Relaxed surfaces of Mo5B6 (Cmmm)

Miller indices refer to the conventional cell with roughly a = 3.1 Å, b = 22.3 Å, c = 3.1 Å. A slab's termination, or an adsorbate's site, needn't be the most stable one. Unless it was free, the lattice is the bulk crystal's, which may come from another functional.

A (131) slab (30 B and 25 Mo atoms), relaxed in r2SCAN:
55
Lattice="4.4045 0 0 1.0829 11.6525 0 0 0 24.0815" pbc="T T F"
B 3.319 0.945 7.355
B 4.434 5.316 7.497
B 3.318 9.56 7.602
B 3.311 11.261 7.642
Mo 1.111 1.535 7.67
B 1.083 3.925 7.781
Mo 2.23 5.908 7.824
Mo 3.308 3.264 8.025
B 2.189 8.316 7.99
Mo 1.081 10.414 7.969
Mo 4.4 7.643 8.177
B 1.142 0.203 9.395
B 2.234 4.588 9.566
Mo 3.317 0.894 9.652
B 1.14 8.911 9.656
Mo 4.461 5.267 9.805
Mo 3.325 9.77 9.988
Mo 1.116 2.609 10.054
Mo 2.228 6.995 10.208
B 1.122 10.633 10.172
B 3.326 3.291 10.286
B 4.423 7.674 10.412
B 4.429 11.249 11.534
Mo 1.146 0.279 11.709
B 4.436 3.967 11.672
B 3.338 8.293 11.769
Mo 2.228 4.655 11.854
Mo 1.132 9.155 12.041
Mo 3.356 2.003 12.228
B 3.33 10.018 12.313
B 1.149 2.691 12.409
Mo 4.439 6.379 12.372
B 2.238 7.062 12.548
B 2.244 10.637 13.67
B 2.259 3.367 13.796
B 1.141 7.677 13.91
Mo 4.439 11.315 13.873
Mo 4.469 4.049 14.027
Mo 3.342 8.54 14.093
Mo 1.124 1.391 14.276
Mo 2.267 5.764 14.43
B 1.123 9.4 14.425
B 3.351 2.07 14.516
B 4.443 6.455 14.686
Mo 2.268 10.667 15.905
Mo 2.277 3.394 16.057
Mo 1.182 7.897 16.112
B 4.479 9.995 16.091
Mo 3.354 0.75 16.258
B 4.502 2.733 16.301
Mo 4.474 5.123 16.411
B 3.357 7.049 16.44
B 3.349 8.751 16.479
B 1.15 1.343 16.585
B 2.265 5.713 16.727

A (111) slab (30 B and 25 Mo atoms), relaxed in r2SCAN:
55
Lattice="4.4045 0 0 -1.1072 11.2286 0 0 0 25.1721" pbc="T T F"
B 1.12 1.825 7.337
Mo 3.324 2.484 7.562
B 3.338 4.857 7.621
Mo 1.115 4.172 7.719
B 0.02 0.579 7.869
B 3.317 10.132 8.166
B -0.015 6.032 8.426
Mo 1.096 11.069 8.365
B 2.176 8.965 8.775
Mo 2.205 6.512 8.885
Mo -0.017 8.37 9.062
B 3.346 1.504 9.523
Mo 1.12 2.26 9.614
Mo 3.348 3.965 9.773
B 1.122 4.712 9.842
B 1.142 9.889 10.287
B 2.228 0.454 10.487
Mo 3.333 10.817 10.463
B 2.227 5.65 10.959
Mo 0.009 6.335 11.029
Mo 2.223 8.135 11.196
B 0.012 8.818 11.24
B 1.137 1.306 11.719
Mo 3.336 2.019 11.777
Mo 1.136 3.792 11.935
B 3.336 4.507 12.022
B 3.336 9.687 12.469
Mo 1.132 10.581 12.586
B 0.034 0.246 12.703
B 0.035 5.425 13.151
Mo 2.234 6.14 13.237
Mo 0.034 7.914 13.395
B 2.233 8.627 13.453
B 3.359 1.115 13.932
Mo 1.147 1.798 13.976
Mo 3.361 3.598 14.143
B 1.143 4.282 14.214
B 1.142 9.479 14.685
Mo 3.334 10.344 14.709
B 2.228 0.044 14.885
B 2.249 5.221 15.331
Mo 0.022 5.968 15.399
Mo 2.251 7.673 15.558
B 0.025 8.429 15.649
Mo 3.387 1.563 16.11
Mo 1.165 3.421 16.287
B 1.194 0.968 16.397
B 3.385 3.901 16.746
Mo 1.167 10.092 16.807
B -1.054 11.029 17.006
B 3.35 9.354 17.303
Mo 2.255 5.76 17.453
B 0.032 5.076 17.552
Mo 0.046 7.449 17.61
B 2.251 8.108 17.835

A (101) slab (60 B and 50 Mo atoms), relaxed in r2SCAN with the first 33 atoms held:
110
Lattice="4.4045 0 0 0 22.349 0 0 0 25.5912" pbc="T T F"
Mo 4.38 0 11.694
B 2.178 0.898 11.694
B 2.178 6.101 11.694
Mo 4.38 6.799 11.694
Mo 2.178 8.616 11.694
B 4.38 9.309 11.694
B 4.38 13.04 11.694
Mo 2.178 13.733 11.694
Mo 4.38 15.55 11.694
B 2.178 16.248 11.694
B 2.178 21.451 11.694
B 3.273 1.866 12.796
Mo 1.071 2.558 12.796
Mo 3.273 4.375 12.796
B 1.071 5.073 12.796
B 1.071 10.277 12.796
Mo 3.273 11.174 12.796
B 1.071 12.072 12.796
B 1.071 17.276 12.796
Mo 3.273 17.974 12.796
Mo 1.071 19.791 12.796
B 3.273 20.483 12.796
Mo 2.166 0 13.897
B 4.368 0.898 13.897
B 4.368 6.101 13.897
Mo 2.166 6.799 13.897
Mo 4.368 8.616 13.897
B 2.166 9.309 13.897
B 2.166 13.04 13.897
Mo 4.368 13.733 13.897
Mo 2.166 15.55 13.897
B 4.368 16.248 13.897
B 4.368 21.451 13.897
B 4.393 13.11 7.31
B 2.176 16.167 7.306
B 2.217 0.834 7.351
B 2.222 21.496 7.359
Mo 2.187 13.791 7.471
Mo 4.395 15.49 7.468
Mo 0.02 22.346 7.556
B 3.307 2.01 7.967
B 1.086 11.922 7.968
B 1.119 17.397 8.028
B 3.322 20.329 8.017
Mo 1.1 2.563 8.424
B 1.061 4.984 8.437
B 1.083 10.286 8.447
Mo 3.304 17.942 8.418
Mo 1.117 19.789 8.42
Mo 3.31 11.237 8.544
Mo 3.267 4.321 8.576
B 0.003 6.221 9.169
B 2.22 9.205 9.203
B 4.386 0.907 9.516
Mo 2.185 6.787 9.535
Mo 0.008 8.631 9.544
B 2.166 13.008 9.513
Mo 4.392 13.778 9.529
Mo 2.168 15.486 9.529
B 4.4 16.249 9.523
B 4.378 21.432 9.511
Mo 2.201 0.012 9.602
B 1.095 1.878 10.562
Mo 3.29 2.608 10.577
Mo 1.048 4.346 10.642
B 3.277 5.092 10.619
B 3.261 10.259 10.591
B 3.283 12.06 10.584
B 3.288 17.284 10.56
Mo 1.103 17.979 10.568
Mo 3.299 19.766 10.59
B 1.11 20.46 10.55
Mo 1.069 11.192 10.659
Mo 1.066 11.16 14.931
B 1.067 1.83 15.019
Mo 3.247 2.56 14.956
Mo 1.037 4.354 15.047
B 3.255 5.06 15.026
B 3.257 10.29 15.009
B 3.281 12.093 15.001
B 3.267 17.277 14.952
Mo 1.084 18.026 14.966
Mo 3.261 19.757 14.964
B 1.082 20.53 15.001
Mo 2.121 13.717 16.048
Mo 4.311 22.329 16.028
B 2.147 6.111 16.065
Mo 4.373 6.86 16.059
Mo 2.147 8.572 16.062
B 4.373 9.34 16.076
Mo 4.342 15.575 16.054
B 2.15 0.881 16.349
B 4.316 13.146 16.383
B 2.156 21.474 16.362
B 2.12 16.08 16.482
Mo 1.017 2.655 17.044
Mo 3.229 11.11 17.048
Mo 3.251 17.984 17.022
Mo 1.047 19.686 17.029
B 1.049 12.069 17.146
B 3.241 2.012 17.186
Mo 3.221 4.425 17.181
B 1.073 17.322 17.182
B 3.263 20.368 17.196
B 1.006 4.963 17.609
B 1.047 10.439 17.632
Mo 2.142 6.878 18.126
Mo 4.349 8.567 18.121
B 4.358 6.202 18.293
B 2.143 9.253 18.28

A (170) slab (30 B and 25 Mo atoms), relaxed in r2SCAN:
55
Lattice="3.1059 0 0 0 15.6317 0 0 0 25.3454" pbc="T T F"
B 1.553 12.043 7.518
B 1.553 2.721 7.718
Mo 1.553 0.461 7.931
B 0 2.095 7.852
Mo 0 13.617 8.006
B 0 6.716 8.09
B 1.553 6.069 8.164
Mo 0 4.389 8.357
Mo 0 10.797 8.52
Mo 1.553 8.32 8.688
B 1.553 12.36 9.22
B 1.553 14.209 9.546
Mo 1.553 2.496 10.03
B 1.553 4.818 9.953
Mo 0 0.184 10.128
B 0 8.943 10.22
Mo 0 6.541 10.503
B 0 4.107 10.603
Mo 0 12.958 10.771
B 1.553 8.261 10.895
Mo 1.553 10.559 10.853
B 1.553 14.548 11.374
B 1.553 0.739 11.764
Mo 1.553 4.706 12.23
B 1.553 6.99 12.176
Mo 0 2.325 12.351
B 0 11.172 12.476
Mo 0 8.735 12.673
B 0 6.298 12.87
Mo 0 15.145 12.994
Mo 1.553 12.764 13.116
B 1.553 10.481 13.169
B 1.553 1.1 13.581
B 1.553 2.923 13.971
Mo 1.553 6.912 14.492
B 1.553 9.21 14.451
Mo 0 4.513 14.575
B 0 13.363 14.742
Mo 0 10.929 14.842
B 0 8.528 15.125
Mo 0 1.656 15.218
Mo 1.553 14.974 15.316
B 1.553 12.653 15.392
B 1.553 3.262 15.8
B 1.553 5.111 16.126
Mo 1.553 9.151 16.658
Mo 0 6.674 16.826
Mo 0 13.082 16.989
B 1.553 11.402 17.181
Mo 0 3.854 17.339
B 0 10.754 17.256
Mo 1.553 1.378 17.414
B 0 15.376 17.493
B 1.553 14.749 17.628
B 1.553 5.428 17.828
